Relaxed structures from a DFT study of a vacancy of Ge in GeO2 (P42/mnm)

They can include metastable forms, forms that only their symmetry keeps from distorting, and reference structures, such as a clean host or a free molecule. Many lattices were held, and may come from another functional. Learned potentials proposed many of the starting structures, and made any amorphous part.

A supercell with the defect (47 Ge and 96 O atoms, charge -3, net moment 1 μB), relaxed in HSE06:
143
Lattice="0 8.8233 8.6103 8.8233 0 -8.6103 0 8.8233 -8.6103" pbc="T T T"
Ge 8.82 8.826 -14.52
O 7.454 7.452 -14.358
O 5.271 7.979 -12.926
O 7.968 9.678 -12.929
Ge 6.634 11.012 -12.918
Ge 8.822 4.423 -11.478
O 7.467 7.466 -11.494
Ge 4.415 8.809 -11.484
Ge 8.822 8.824 -11.532
O 5.766 10.169 -11.481
O 7.477 11.881 -11.481
Ge 6.615 6.624 -10.055
O 3.586 9.666 -10.057
O 7.973 9.673 -10.059
O 5.273 12.374 -10.062
O 7.981 14.061 -10.057
O 7.959 5.281 -10.047
O 5.284 7.967 -10.047
Ge 6.618 11.029 -10.047
O 7.451 3.085 -8.624
Ge 4.387 4.437 -8.592
Ge 8.815 4.401 -8.612
O 5.764 5.771 -8.612
O 3.098 7.443 -8.611
O 7.475 7.475 -8.614
Ge 4.391 8.805 -8.61
O 5.77 10.167 -8.611
O 3.117 11.934 -8.608
O 7.479 11.876 -8.612
O 5.712 14.528 -8.608
Ge 6.672 2.15 -7.159
O 5.264 3.561 -7.178
O 3.551 5.273 -7.161
O 7.963 5.286 -7.18
Ge 6.616 6.62 -7.171
Ge 2.14 6.683 -7.169
O 5.287 7.968 -7.174
O 3.588 9.67 -7.168
O 7.973 9.674 -7.177
Ge 2.176 11.004 -7.216
Ge 6.619 11.028 -7.176
O 5.281 12.365 -7.163
O 7.976 14.057 -7.168
Ge 6.642 15.469 -7.215
O 7.905 0.918 -7.089
O 0.909 7.915 -7.091
O 3.065 11.884 -5.76
O 5.762 14.581 -5.759
O 5.694 1.396 -5.711
O 3.052 3.054 -5.726
O 7.428 3.129 -5.711
Ge 4.412 4.411 -5.74
Ge 8.807 4.416 -5.74
O 1.385 5.703 -5.71
O 5.769 5.772 -5.726
O 3.12 7.439 -5.71
O 7.473 7.474 -5.733
Ge 4.411 8.81 -5.739
Ge 8.822 8.825 -5.726
O 1.371 10.192 -5.748
O 5.779 10.162 -5.733
O 7.485 11.868 -5.733
Ge 4.424 13.222 -5.748
Ge 2.195 2.203 -4.282
O 5.261 3.562 -4.293
O 3.56 5.264 -4.293
O 7.98 5.289 -4.294
Ge 2.186 6.637 -4.314
Ge 6.62 6.628 -4.281
O 0.852 7.971 -4.317
O 5.279 7.982 -4.293
O 3.565 9.679 -4.305
O 7.989 9.659 -4.286
Ge 2.204 11.029 -4.334
Ge 6.644 11.004 -4.298
O 0.844 12.376 -4.316
O 5.272 12.374 -4.301
O 3.565 14.081 -4.324
O 7.968 14.082 -4.306
Ge 2.214 15.432 -4.309
Ge 6.617 15.442 -4.334
O 3.052 3.051 -2.853
Ge 4.411 4.413 -2.871
O 1.345 5.771 -2.871
O 5.772 5.772 -2.852
O 3.053 7.478 -2.871
O 7.456 7.493 -2.851
Ge 4.401 8.824 -2.867
O 1.357 10.18 -2.883
O 5.747 10.187 -2.865
O 3.057 11.885 -2.884
O 7.458 11.903 -2.867
Ge 0.014 13.232 -2.873
Ge 4.396 13.251 -2.875
O 1.392 14.527 -2.902
O 5.761 14.589 -2.884
O 3.12 16.254 -2.902
O 3.549 5.274 -1.452
O 7.914 9.719 -1.487
O 0.917 16.731 -1.528
Ge 2.204 2.189 -1.393
O 0.848 3.592 -1.443
Ge 2.205 6.618 -1.439
Ge 6.635 6.619 -1.392
O 0.851 7.972 -1.449
O 5.232 7.976 -1.443
O 3.542 9.688 -1.437
Ge 2.2 11.031 -1.444
Ge 6.566 11.082 -1.426
O 0.856 12.362 -1.437
O 5.245 12.402 -1.435
O 3.553 14.094 -1.438
Ge 2.157 15.49 -1.438
O 1.402 1.427 -0.015
Ge 4.413 4.41 -0.001
O 1.346 5.772 -0.003
O 7.397 7.417 -0.012
O 3.052 7.478 -0.003
Ge 0.002 8.822 -0.013
Ge 4.423 8.833 -0.001
O 1.349 10.171 -0.003
O 5.736 10.199 -0.013
O 3.053 11.883 -0.002
Ge 0.018 13.256 0.001
O 1.38 14.549 -0.001
O 0.84 3.589 1.441
O 3.553 5.27 1.446
Ge 2.211 6.612 1.434
O 0.852 7.971 1.433
O 5.234 7.984 1.441
O 3.537 9.684 1.431
Ge 2.204 11.031 1.439
O 0.856 12.359 1.436
O 1.349 5.764 2.865
O 3.059 7.474 2.865
Ge 4.407 8.84 2.87
O 1.349 10.174 2.877
Ge 0.014 13.235 2.872
O 0.871 7.953 4.283
O 3.534 9.666 4.316
O 0.842 12.368 4.317
Ge 0.082 8.743 5.808
O 1.331 10.191 5.759
